Relaxed surfaces of Ru13Ir14 (Fm-3m)

Miller indices refer to the conventional cell with roughly a = 11.4 Å. A slab's termination, or an adsorbate's site, needn't be the most stable one. Unless it was free, the lattice is the bulk crystal's, which may come from another functional.

A (111) slab (28 Ir and 26 Ru atoms), relaxed in r2SCAN:
54
Lattice="8.0939 0 0 -4.0469 7.0095 0 0 0 25.4373" pbc="T T F"
Ru 1.345 0.777 7.308
Ir 4.047 0.782 7.274
Ru 6.749 0.777 7.308
Ir 0 3.089 7.28
Ir 2.701 3.114 7.274
Ir 5.393 3.114 7.274
Ir -1.372 5.465 7.28
Ir 1.372 5.465 7.28
Ru 4.047 5.456 7.308
Ru 0 0 9.377
Ru -1.321 2.304 9.409
Ru 1.321 2.304 9.409
Ir 4.047 2.336 9.411
Ru -2.712 4.713 9.409
Ir 0 4.673 9.437
Ru 2.712 4.713 9.409
Ru -1.391 7.002 9.409
Ru 1.391 7.002 9.409
Ru 0 1.549 11.591
Ir 2.666 1.539 11.583
Ir 5.428 1.539 11.583
Ir -1.348 3.895 11.614
Ir 1.348 3.895 11.614
Ir 4.047 3.931 11.583
Ru -2.706 6.235 11.591
Ir 0 6.229 11.614
Ru 2.706 6.235 11.591
Ir 1.348 0.778 13.823
Ir 6.746 0.778 13.823
Ru 0 3.124 13.847
Ru -1.341 5.447 13.847
Ru 1.341 5.447 13.847
Ir 4.047 5.453 13.823
Ir 4.047 0.742 13.854
Ir 2.666 3.134 13.854
Ir 5.428 3.134 13.854
Ir 0 0 16
Ir 4.047 2.336 16.027
Ru -1.321 2.369 16.028
Ru 1.321 2.369 16.028
Ru -2.656 4.681 16.028
Ru 2.656 4.681 16.028
Ru -1.335 6.969 16.028
Ru 1.335 6.969 16.028
Ru 0 4.673 16.06
Ru -1.345 3.896 18.129
Ru 1.345 3.896 18.129
Ru 0 6.226 18.129
Ir 0 1.584 18.157
Ir 2.701 1.559 18.163
Ir 5.393 1.559 18.163
Ir 4.047 3.891 18.163
Ir -2.675 6.217 18.157
Ir 2.675 6.217 18.157

A (311) slab (42 Ir and 39 Ru atoms), relaxed in r2SCAN:
81
Lattice="8.0939 0 0 -4.0469 13.4222 0 0 0 25.9226" pbc="T T F"
Ru 2.693 5.649 7.374
Ru 5.401 5.649 7.374
Ir 0 5.653 7.378
Ir 1.378 3.692 8.444
Ir 6.716 3.692 8.444
Ru 4.047 3.729 8.471
Ir 0 8.081 8.452
Ru 2.714 8.071 8.462
Ru 5.379 8.071 8.463
Ru -1.405 6.118 9.505
Ru 1.406 6.119 9.504
Ru 4.047 6.121 9.464
Ir 0 1.642 9.595
Ir 2.699 1.658 9.586
Ir 5.395 1.659 9.586
Ir -2.716 10.524 9.576
Ir 0 10.514 9.578
Ir 2.716 10.523 9.576
Ru 4.047 8.528 10.604
Ir 0 13.024 10.623
Ir 0 4.071 10.711
Ru 2.71 4.076 10.668
Ru 5.385 4.077 10.668
Ir -1.387 8.514 10.653
Ir 1.387 8.514 10.654
Ru -2.718 13.048 10.694
Ru 2.719 13.048 10.693
Ru 1.328 2.027 11.836
Ir 4.047 2.034 11.836
Ru 6.766 2.027 11.836
Ir 0 6.503 11.826
Ru 2.705 6.487 11.815
Ru 5.389 6.487 11.815
Ir -1.376 11.034 11.791
Ir 1.377 11.034 11.791
Ru 4.047 11.035 11.78
Ir 4.047 4.496 12.92
Ru 0 0 12.961
Ru 2.654 0 12.961
Ru 5.44 0 12.961
Ir -1.35 4.481 12.954
Ir 1.35 4.481 12.954
Ir 0 8.926 13.002
Ir 2.697 8.941 12.968
Ir 5.397 8.941 12.968
Ru 0 2.387 14.142
Ir 2.67 2.388 14.131
Ir 5.423 2.389 14.132
Ru -1.342 6.935 14.107
Ru 1.342 6.935 14.107
Ir 4.047 6.92 14.097
Ru -2.719 11.395 14.086
Ir 0 11.388 14.087
Ru 2.719 11.395 14.086
Ru 1.328 0.374 15.229
Ru 6.765 0.375 15.229
Ir 4.047 9.351 15.211
Ir 4.047 0.398 15.3
Ru 0 4.894 15.319
Ir 2.66 4.908 15.269
Ir 5.434 4.908 15.269
Ru -1.338 9.346 15.254
Ru 1.337 9.346 15.254
Ir 1.331 2.899 16.347
Ir 4.047 2.909 16.345
Ir 6.763 2.898 16.346
Ir -1.348 11.764 16.337
Ir 1.348 11.764 16.337
Ir 4.047 11.78 16.327
Ru 2.641 7.303 16.418
Ru 5.452 7.304 16.418
Ru 0 7.301 16.459
Ir 4.047 5.341 17.47
Ru -1.333 5.351 17.459
Ru 1.332 5.351 17.46
Ir -2.669 9.73 17.479
Ru 0 9.693 17.452
Ir 2.668 9.731 17.479
Ru -1.354 7.773 18.549
Ru 1.353 7.773 18.549
Ir 4.047 7.769 18.545

A (331) slab (56 Ir and 52 Ru atoms), relaxed in r2SCAN:
108
Lattice="8.0939 0 0 4.0469 17.6402 0 0 0 27.4879" pbc="T T F"
Ir 2.69 1.347 7.347
Ir 5.404 1.347 7.348
Ru 8.094 1.348 7.348
Ir 4.047 3.471 8.14
Ru 1.343 3.428 8.177
Ru 6.752 3.428 8.177
Ir 2.702 5.586 9.023
Ir 5.392 5.587 9.024
Ir 8.094 5.564 9.026
Ir 8.094 17.399 8.964
Ru 5.388 17.455 8.982
Ru 10.799 17.456 8.983
Ru 2.641 1.902 9.807
Ru 5.453 1.902 9.807
Ru 8.094 1.89 9.769
Ir 6.721 7.734 9.935
Ir 9.467 7.734 9.935
Ru 4.048 7.719 9.954
Ir 4.047 15.89 10.65
Ru 1.325 4.031 10.698
Ru 6.769 4.032 10.698
Ir 4.047 4.06 10.719
Ir 6.75 15.868 10.671
Ir 9.438 15.868 10.671
Ru 2.702 9.851 10.812
Ru 5.392 9.851 10.812
Ir 8.094 9.866 10.786
Ru 1.33 0.334 11.517
Ir 4.047 0.329 11.549
Ru 6.764 0.334 11.517
Ru 2.713 6.241 11.621
Ru 5.382 6.24 11.621
Ir 8.094 6.2 11.634
Ir 4.047 11.985 11.607
Ir 6.744 12.016 11.607
Ir 9.443 12.017 11.607
Ir 2.668 2.482 12.394
Ir 5.425 2.482 12.394
Ru 8.094 2.498 12.437
Ir 5.425 14.225 12.357
Ru 8.094 14.223 12.363
Ir 10.763 14.225 12.358
Ru 4.047 8.373 12.468
Ru 6.703 8.357 12.492
Ru 9.485 8.357 12.492
Ir 1.348 4.653 13.331
Ir 4.047 4.701 13.322
Ir 6.747 4.653 13.331
Ru 2.717 10.492 13.315
Ru 5.379 10.493 13.315
Ir 8.094 10.513 13.33
Ir 4.047 16.39 13.273
Ru 6.751 16.374 13.29
Ru 9.436 16.374 13.29
Ir 1.347 0.917 14.157
Ir 4.046 0.87 14.166
Ir 6.746 0.917 14.157
Ru 2.705 6.837 14.198
Ru 5.39 6.837 14.198
Ir 8.094 6.821 14.215
Ir 4.047 12.698 14.158
Ru 6.762 12.718 14.172
Ru 9.424 12.718 14.173
Ru 8.094 14.837 15.019
Ru 5.438 14.854 14.996
Ru 10.749 14.854 14.996
Ir 2.668 3.089 15.094
Ir 5.426 3.089 15.094
Ru 8.094 3.072 15.051
Ru 4.047 8.988 15.125
Ir 6.716 8.986 15.13
Ir 9.472 8.986 15.13
Ir 4.046 5.242 15.939
Ir 2.698 11.194 15.881
Ir 5.396 11.194 15.881
Ir 8.094 11.226 15.881
Ir 4.047 17.011 15.854
Ru 6.759 16.971 15.867
Ru 9.428 16.97 15.867
Ru 1.33 5.237 15.971
Ru 6.764 5.237 15.971
Ir 4.047 13.344 16.702
Ru 6.749 13.359 16.675
Ru 9.439 13.36 16.676
Ru 1.325 1.539 16.79
Ir 4.047 1.511 16.769
Ru 6.769 1.539 16.79
Ir 2.703 7.343 16.817
Ir 5.391 7.343 16.817
Ir 8.094 7.321 16.838
Ru 8.093 15.492 17.534
Ir 5.42 15.476 17.553
Ir 10.768 15.476 17.553
Ru 2.64 3.669 17.681
Ru 5.453 3.669 17.681
Ru 8.094 3.681 17.718
Ir 8.094 0.007 18.462
Ru 1.341 5.755 18.505
Ir 4.047 5.812 18.524
Ru 6.752 5.755 18.506
Ir 6.749 17.624 18.464
Ir 9.439 17.624 18.465
Ru 1.342 2.142 19.311
Ir 4.047 2.099 19.348
Ru 6.751 2.143 19.311
Ir 2.69 4.224 20.14
Ir 5.403 4.224 20.141
Ru 8.094 4.222 20.14

A (211) slab (70 Ir and 65 Ru atoms), relaxed in r2SCAN:
135
Lattice="8.0939 0 0 0 19.8258 0 0 0 28.439" pbc="T T F"
Ir 0 6.541 7.387
Ru 2.693 6.53 7.385
Ru 5.401 6.53 7.385
Ir 1.377 4.414 8.091
Ru 4.047 4.448 8.119
Ir 6.716 4.414 8.091
Ir 0 2.186 8.842
Ir 2.699 2.211 8.831
Ir 5.395 2.211 8.831
Ir 0 8.738 8.868
Ru 2.714 8.733 8.877
Ru 5.38 8.733 8.877
Ru 4.047 6.636 9.525
Ru 1.35 0.023 9.634
Ir 4.047 0.006 9.601
Ru 6.744 0.023 9.634
Ru 1.408 6.622 9.565
Ru 6.686 6.622 9.565
Ru 2.708 4.418 10.349
Ru 5.386 4.418 10.349
Ir 0 4.401 10.383
Ir 0 10.934 10.393
Ir 2.717 10.944 10.397
Ir 5.377 10.944 10.397
Ru 0 17.656 10.402
Ir 2.672 17.661 10.369
Ir 5.422 17.661 10.369
Ru 1.324 2.167 11.103
Ir 4.047 2.191 11.098
Ru 6.77 2.167 11.103
Ir 1.387 8.777 11.116
Ru 4.047 8.797 11.068
Ir 6.707 8.777 11.116
Ir 1.349 15.438 11.168
Ir 4.047 15.419 11.18
Ir 6.745 15.438 11.168
Ir 0 13.235 11.847
Ru 0 19.798 11.836
Ir 0 6.602 11.913
Ru 2.707 6.586 11.899
Ru 5.387 6.586 11.899
Ru 2.718 13.242 11.913
Ru 5.375 13.242 11.913
Ru 2.654 19.81 11.869
Ru 5.44 19.81 11.869
Ir 4.047 4.418 12.636
Ru 1.336 17.64 12.625
Ru 6.758 17.64 12.625
Ir 1.349 4.404 12.673
Ir 6.745 4.404 12.673
Ir 1.374 11.066 12.664
Ru 4.047 11.065 12.66
Ir 6.72 11.066 12.664
Ir 4.047 17.621 12.669
Ru 0 2.183 13.411
Ir 2.665 2.167 13.408
Ir 5.429 2.167 13.408
Ir 0 8.776 13.501
Ir 2.698 8.806 13.469
Ir 5.396 8.806 13.469
Ir 0 15.417 13.453
Ru 2.72 15.404 13.456
Ru 5.374 15.404 13.456
Ir 4.047 6.617 14.234
Ru 1.394 13.217 14.219
Ru 4.047 13.217 14.219
Ru 6.7 13.217 14.219
Ru 1.341 19.818 14.182
Ir 4.047 19.818 14.205
Ru 6.753 19.818 14.182
Ru 1.341 6.616 14.257
Ru 6.753 6.616 14.257
Ir 0 17.658 14.938
Ru 0 4.426 15.028
Ir 2.665 4.441 15.031
Ir 5.429 4.441 15.031
Ir 0 11.017 14.986
Ru 2.72 11.031 14.983
Ru 5.374 11.031 14.983
Ir 2.698 17.629 14.97
Ir 5.396 17.629 14.97
Ir 1.349 2.205 15.766
Ir 4.047 2.191 15.803
Ir 6.745 2.205 15.766
Ru 1.336 8.795 15.814
Ir 4.047 8.813 15.77
Ru 6.758 8.795 15.814
Ir 1.374 15.368 15.775
Ru 4.047 15.37 15.779
Ir 6.72 15.368 15.775
Ir 0 0.007 16.526
Ru 2.707 0.023 16.54
Ru 5.387 0.023 16.54
Ru 2.718 13.192 16.526
Ru 5.375 13.192 16.526
Ru 0 6.637 16.603
Ru 2.654 6.624 16.57
Ru 5.44 6.624 16.57
Ir 0 13.2 16.592
Ru 1.324 4.442 17.336
Ir 4.047 4.418 17.341
Ru 6.77 4.442 17.336
Ir 1.349 10.997 17.271
Ir 4.047 11.015 17.259
Ir 6.745 10.997 17.271
Ir 1.387 17.658 17.323
Ir 6.707 17.658 17.323
Ru 4.047 17.637 17.371
Ru 0 8.778 18.037
Ir 0 15.5 18.046
Ir 2.717 15.491 18.042
Ir 5.377 15.491 18.042
Ir 0 2.208 18.056
Ru 2.708 2.191 18.09
Ru 5.386 2.191 18.09
Ir 2.672 8.773 18.07
Ir 5.422 8.773 18.07
Ru 1.35 6.586 18.805
Ir 4.047 6.603 18.838
Ru 6.744 6.586 18.805
Ru 1.408 19.812 18.874
Ru 4.047 19.798 18.914
Ru 6.686 19.812 18.874
Ir 0 4.423 19.597
Ir 2.699 4.398 19.608
Ir 5.395 4.398 19.608
Ir 0 17.696 19.571
Ru 2.714 17.701 19.562
Ru 5.38 17.701 19.562
Ir 1.377 2.195 20.348
Ru 4.047 2.16 20.32
Ir 6.716 2.195 20.348
Ir 0 0.067 21.052
Ru 2.693 0.079 21.054
Ru 5.401 0.079 21.054

A (110) slab (42 Ir and 39 Ru atoms), relaxed in r2SCAN:
81
Lattice="8.0939 0 0 0 11.4465 0 0 0 27.846" pbc="T T F"
Ru 0 0 7.366
Ir 2.689 0 7.365
Ir 5.405 0 7.365
Ru 1.344 1.845 8.629
Ru 6.749 1.845 8.629
Ir 4.047 1.898 8.603
Ir 4.047 9.548 8.603
Ru 1.344 9.601 8.629
Ru 6.749 9.601 8.629
Ru 0 0 9.848
Ru 2.641 0 9.889
Ru 5.453 0 9.889
Ir 0 3.743 9.912
Ir 2.702 3.767 9.923
Ir 5.391 3.767 9.923
Ir 0 7.704 9.912
Ir 2.702 7.68 9.923
Ir 5.391 7.68 9.923
Ru 1.325 1.905 11.219
Ru 6.769 1.905 11.219
Ir 1.377 5.723 11.201
Ru 4.047 5.723 11.226
Ir 6.717 5.723 11.201
Ru 1.325 9.542 11.219
Ru 6.769 9.542 11.219
Ir 4.047 1.922 11.252
Ir 4.047 9.525 11.252
Ir 2.668 0 12.539
Ir 5.425 0 12.539
Ru 0 0 12.592
Ir 0 3.83 12.595
Ru 2.71 3.851 12.604
Ru 5.383 3.851 12.604
Ir 0 7.616 12.595
Ru 2.71 7.596 12.604
Ru 5.383 7.596 12.604
Ir 1.347 1.913 13.923
Ir 6.747 1.913 13.923
Ir 4.047 1.962 13.923
Ru 1.382 5.723 13.923
Ru 4.047 5.723 13.923
Ru 6.712 5.723 13.923
Ir 1.347 9.534 13.923
Ir 4.047 9.484 13.923
Ir 6.747 9.534 13.923
Ru 2.71 3.851 15.242
Ru 5.383 3.851 15.242
Ru 2.71 7.596 15.242
Ru 5.383 7.596 15.242
Ru 0 0 15.254
Ir 2.668 0 15.307
Ir 5.425 0 15.307
Ir 0 3.83 15.251
Ir 0 7.616 15.251
Ru 1.325 1.905 16.627
Ir 4.047 1.922 16.594
Ru 6.769 1.905 16.627
Ir 1.377 5.723 16.645
Ru 4.047 5.723 16.62
Ir 6.717 5.723 16.645
Ru 1.325 9.542 16.627
Ir 4.047 9.525 16.594
Ru 6.769 9.542 16.627
Ir 0 3.743 17.934
Ir 2.702 3.767 17.923
Ir 5.391 3.767 17.923
Ir 0 7.704 17.934
Ir 2.702 7.68 17.923
Ir 5.391 7.68 17.923
Ru 0 0 17.998
Ru 2.641 0 17.957
Ru 5.453 0 17.957
Ru 1.344 1.845 19.217
Ru 6.749 1.845 19.217
Ir 4.047 1.898 19.243
Ir 4.047 9.548 19.243
Ru 1.344 9.601 19.217
Ru 6.749 9.601 19.217
Ru 0 0 20.48
Ir 2.689 0 20.481
Ir 5.405 0 20.481

A (100) slab (28 Ir and 26 Ru atoms), relaxed in r2SCAN:
54
Lattice="8.0939 0 0 0 8.0939 0 0 0 24.061" pbc="T T F"
Ir 0 0 7.349
Ir 2.718 0 7.353
Ir 5.376 0 7.353
Ir 0 2.718 7.353
Ru 2.713 2.713 7.357
Ru 5.381 2.713 7.357
Ir 0 5.376 7.353
Ru 2.713 5.381 7.357
Ru 5.381 5.381 7.357
Ru 4.047 1.403 9.124
Ru 1.403 4.047 9.124
Ru 4.047 4.047 9.081
Ru 6.69 4.047 9.124
Ru 4.047 6.69 9.124
Ir 1.383 1.383 9.155
Ir 6.711 1.383 9.155
Ir 1.383 6.711 9.155
Ir 6.711 6.711 9.155
Ir 0 0 11.121
Ir 2.695 0 11.09
Ir 5.399 0 11.09
Ir 0 2.695 11.09
Ru 2.706 2.706 11.085
Ru 5.388 2.706 11.085
Ir 0 5.399 11.09
Ru 2.706 5.388 11.085
Ru 5.388 5.388 11.085
Ir 4.047 4.047 12.94
Ru 1.341 1.341 12.976
Ru 6.753 1.341 12.976
Ir 4.047 1.352 12.971
Ir 1.352 4.047 12.971
Ir 6.742 4.047 12.971
Ir 4.047 6.742 12.971
Ru 1.341 6.753 12.976
Ru 6.753 6.753 12.976
Ru 2.644 0 14.937
Ru 5.45 0 14.937
Ru 0 2.644 14.937
Ir 2.664 2.664 14.906
Ir 5.43 2.664 14.906
Ir 2.664 5.43 14.906
Ir 5.43 5.43 14.906
Ru 0 5.45 14.937
Ru 0 0 14.98
Ru 1.334 1.334 16.704
Ir 4.047 1.329 16.708
Ru 6.76 1.334 16.704
Ir 1.329 4.047 16.708
Ir 4.047 4.047 16.712
Ir 6.765 4.047 16.708
Ru 1.334 6.76 16.704
Ir 4.047 6.765 16.708
Ru 6.76 6.76 16.704
